Relaxed structures from a DFT study of the aqueous cleavage of the Si-H bond of SiH(SiH3)2-H (a cluster model of silicon) by F⁻; 4 further explicit waters

They can include metastable forms and fragments. Learned potentials proposed many of the starting structures.

The reactants' complex (1 F, 16 H, 4 O and 3 Si atoms, charge -1, singlet), relaxed in B3LYP-D4 in a continuum of water:
24
pbc="F F F"
Si -0.438 -2.525 0.307
Si 1.353 -1.098 0.821
Si 2.78 -0.886 -1.03
H 2.121 -1.672 1.962
F -2.11 1.253 0.115
O -0.832 0.887 -2.093
O 1.16 2.617 -1.119
O -0.407 2.842 1.227
O -3.531 -0.155 1.758
H -1.135 -2.052 -0.918
H 0.064 -3.903 0.058
H -1.425 -2.578 1.419
H 0.839 0.231 1.239
H 3.438 -2.194 -1.295
H 3.839 0.129 -0.787
H 2.015 -0.497 -2.242
H -1.358 0.966 -1.245
H -0.581 -0.046 -2.153
H 0.554 1.978 -1.557
H 0.717 2.775 -0.256
H -1.087 2.217 0.837
H 0.033 2.325 1.918
H -3.044 -0.977 1.915
H -2.965 0.361 1.117

The products' complex (1 F, 16 H, 4 O and 3 Si atoms, charge -1, singlet), relaxed in B3LYP-D4 in a continuum of water:
24
pbc="F F F"
Si 1.938 0.556 1.928
Si 1.238 0.413 -0.317
Si 1.719 -1.524 -1.57
H 1.364 -2.818 1.585
F 2.907 0.993 -0.774
O -3.598 1.957 -0.948
O -1.877 1.896 1.288
O -2.048 -0.091 -2.116
O -0.501 -0.076 0.084
H 0.924 0.114 2.929
H 2.305 1.959 2.291
H 3.163 -0.261 2.173
H 0.671 1.613 -0.991
H 1.991 -1.187 -3
H 2.95 -2.203 -1.07
H 0.638 -2.552 -1.577
H -3.077 2.011 -0.116
H -3.148 1.237 -1.442
H -1.361 1.134 0.903
H -2.275 1.545 2.099
H -2.481 -0.954 -2.189
H -1.476 -0.156 -1.302
H -0.578 -0.906 0.579
H 0.613 -2.697 1.553

An intermediate (1 F, 16 H, 4 O and 3 Si atoms, charge -1, singlet), relaxed in B3LYP-D4 in a continuum of water:
24
pbc="F F F"
Si -3.105 -0.223 0.32
Si -1.805 1.681 0.747
Si 0.395 1.401 1.51
H -2.29 1.622 2.244
F -1.232 1.77 -1.067
O 2.967 -1.637 0.169
O 0.3 -2.219 -0.05
O 2.794 0.076 -1.982
O 0.028 -0.366 -2.02
H -2.655 -1.33 1.217
H -3.1 -0.774 -1.066
H -4.536 0.027 0.669
H -2.365 3.049 0.536
H 0.492 0.128 2.284
H 1.486 1.37 0.494
H 0.749 2.489 2.472
H 3.47 -2.443 -0.018
H 2.016 -1.917 0.158
H -0.197 -1.944 0.735
H 0.106 -1.53 -0.741
H 2.946 -0.515 -1.203
H 2.984 0.968 -1.656
H 0.981 -0.127 -2.068
H -0.429 0.444 -1.687
